Relaxed surfaces of AlCMn3 (Pm-3m)

Miller indices refer to the conventional cell with roughly a = 3.9 Å. A slab's termination, or an adsorbate's site, needn't be the most stable one. Unless it was free, the lattice is the bulk crystal's, which may come from another functional.

A (100) slab (2 Al, 2 C and 6 Mn atoms, net moment 4 μB), relaxed in RPBE with the first 5 atoms held:
10
Lattice="3.8404 0 0 0 3.8404 0 0 0 20.1054" pbc="T T F"
Mn 1.92 0 9.068
Mn 0 1.92 9.068
C 1.92 1.92 9.099
Al 0 0 11.007
Mn 1.92 1.92 11.032
Mn 1.92 1.92 7.039
Al 0 0 7.281
Mn 1.92 0 12.825
Mn 0 1.92 12.825
C 1.92 1.92 13.118

A (100) slab (2 Al, 2 C and 6 Mn atoms, net moment 4.7 μB), relaxed in RPBE with the first 5 atoms held:
10
Lattice="3.8404 0 0 0 3.8404 0 0 0 20.1054" pbc="T T F"
Mn 1.92 1.92 5.789
Al 0 0 6.031
Mn 1.92 0 7.818
Mn 0 1.92 7.818
C 1.92 1.92 7.849
Al 0 0 9.638
Mn 1.92 1.92 9.764
Mn 1.92 0 11.513
Mn 0 1.92 11.513
C 1.92 1.92 11.835

A (100) slab (2 Al, 2 C and 6 Mn atoms, net moment 4.6 μB), relaxed in RPBE with the first 5 atoms held:
10
Lattice="3.8404 0 0 0 3.8404 0 0 0 20.1054" pbc="T T F"
C 1.92 1.92 5.738
Mn 1.92 0 6.03
Mn 0 1.92 6.03
Al 0 0 7.849
Mn 1.92 1.92 7.823
Mn 1.92 0 9.695
Mn 0 1.92 9.695
C 1.92 1.92 9.741
Al 0 0 11.493
Mn 1.92 1.92 11.773

A (100) slab with H added as an adsorbate (4 Al, 4 C, 1 H and 12 Mn atoms, net moment 7.3 μB), relaxed in RPBE with the first 10 atoms held:
21
Lattice="3.8404 3.8404 0 -3.8404 3.8404 0 0 0 20.1054" pbc="T T F"
Mn -1.92 1.92 5.789
Mn 1.92 1.92 5.789
Al 0 0 6.031
Al 0 3.84 6.031
C -1.92 1.92 7.849
Mn 0 1.92 7.818
C 1.92 1.92 7.849
Mn -1.92 3.84 7.818
Mn 1.92 3.84 7.818
Mn 0 5.761 7.818
Al 0 3.84 9.607
Al 0 0 9.706
Mn -1.92 1.92 9.776
Mn 1.92 1.92 9.776
Mn 0 1.956 11.552
Mn -1.884 3.84 11.552
Mn 1.884 3.84 11.552
Mn 0 5.724 11.552
C -1.92 1.92 11.825
C 1.92 1.92 11.825
H 0 3.84 12.043
